Relaxed structures from a DFT study of gaseous Ti(SiH3)(OMe)3; name: trimethoxo(silyl)titanium

They can include metastable forms and fragments. An ion may have rearranged or come apart. Learned potentials proposed many of the starting structures.

The neutral form of Ti(SiH3)(OMe)3 (3 C, 12 H, 3 O, 1 Si and 1 Ti atoms, singlet), relaxed in ωB97X-D3(BJ):
20
pbc="F F F"
Ti 0.053 0.016 -0.08
Si -1.657 -0.354 1.775
H -1.127 0.03 3.12
H -2.905 0.442 1.57
H -2.081 -1.785 1.882
C -1.038 -1.713 -2.378
O -0.784 -0.647 -1.499
H -0.928 -1.374 -3.421
H -0.339 -2.548 -2.199
H -2.068 -2.078 -2.233
C 2.653 -1.025 1.198
O 1.436 -0.932 0.504
H 3.039 -0.024 1.456
H 3.401 -1.545 0.577
H 2.509 -1.599 2.129
C -0.045 3.074 -0.5
O 0.257 1.779 -0.048
H -0.694 3.04 -1.392
H -0.566 3.634 0.295
H 0.884 3.61 -0.756

The cation of Ti(SiH3)(OMe)3 (3 C, 12 H, 3 O, 1 Si and 1 Ti atoms, charge +1, doublet), relaxed in ωB97X-D3(BJ):
20
pbc="F F F"
Ti 0.342 0.363 -0.039
Si -2.606 -1.018 0.686
H -2.692 0.43 0.953
H -3.462 -1.476 -0.425
H -2.73 -1.859 1.892
C -0.548 -2.548 -0.202
O -0.974 -1.191 0.143
H 0.502 -2.506 -0.52
H -0.646 -3.188 0.686
H -1.177 -2.921 -1.022
C 3.31 -0.116 -0.987
O 1.953 -0.083 -0.574
H 3.734 0.899 -0.962
H 3.369 -0.512 -2.012
H 3.881 -0.768 -0.309
C -0.461 3.36 0.548
O -0.226 1.982 0.318
H 0.485 3.917 0.473
H -1.17 3.74 -0.203
H -0.886 3.495 1.554

The anion of Ti(SiH3)(OMe)3 (3 C, 12 H, 3 O, 1 Si and 1 Ti atoms, charge -1, doublet), relaxed in ωB97X-D3(BJ):
20
pbc="F F F"
Ti -0.275 0.318 -0.687
Si -1.654 -0.2 1.498
H -1.151 0.504 2.745
H -3.137 0.102 1.583
H -1.633 -1.643 1.965
C -0.786 -2.176 -2.23
O -0.908 -0.801 -2.055
H -0.619 -2.427 -3.299
H 0.065 -2.6 -1.657
H -1.702 -2.713 -1.907
C 1.998 -0.818 0.958
O 1.48 -0.26 -0.204
H 2.773 -0.163 1.414
H 2.486 -1.797 0.756
H 1.225 -0.994 1.735
C 0.383 3.154 -0.102
O -0.245 2.185 -0.88
H -0.316 3.609 0.63
H 1.24 2.744 0.472
H 0.776 3.977 -0.736

The neutral form of Ti(SiH3)(OMe)2 (2 C, 9 H, 2 O, 1 Si and 1 Ti atoms, doublet), relaxed in ωB97X-D3(BJ):
15
pbc="F F F"
Ti -0.096 -0.128 0.047
Si -2.123 -0.07 1.721
H -1.777 0.491 3.065
H -3.292 0.729 1.237
H -2.67 -1.438 1.998
C -0.757 0.533 -2.993
O -0.53 0.229 -1.645
H 0.197 0.595 -3.544
H -1.382 -0.247 -3.459
H -1.279 1.5 -3.082
C 2.788 -0.443 1.348
O 1.49 -0.332 0.836
H 2.95 0.305 2.142
H 3.536 -0.279 0.553
H 2.945 -1.447 1.776

The cation of Ti(SiH3)(OMe)2 (2 C, 9 H, 2 O, 1 Si and 1 Ti atoms, charge +1, triplet), relaxed in ωB97X-D3(BJ):
15
pbc="F F F"
Ti -0.011 1 -0.788
Si -0.051 1.274 2.058
H 0.806 2.166 2.856
H -0.755 2.057 0.962
H -1.013 0.46 2.82
C -1.502 -0.714 -2.986
O -0.77 0.134 -2.122
H -0.92 -1.623 -3.199
H -2.459 -0.994 -2.518
H -1.704 -0.186 -3.93
C 1.723 -0.775 1.396
O 0.859 0.326 1.003
H 2.546 -0.383 2.01
H 2.119 -1.228 0.479
H 1.134 -1.513 1.958

The anion of Ti(SiH3)(OMe)2 (2 C, 9 H, 2 O, 1 Si and 1 Ti atoms, charge -1, triplet), relaxed in ωB97X-D3(BJ):
15
pbc="F F F"
Ti -0.04 0.012 0.043
Si -1.847 -0.11 1.995
H -1.523 0.512 3.345
H -3.23 0.484 1.775
H -2.237 -1.51 2.443
C 0.869 2.994 -0.846
O 0.405 1.785 -0.387
H 0.651 3.146 -1.926
H 1.969 3.097 -0.722
H 0.405 3.846 -0.303
C 0.923 -2.872 -1.093
O 0.491 -1.672 -0.583
H 0.696 -2.973 -2.177
H 2.022 -3.003 -0.981
H 0.444 -3.735 -0.583
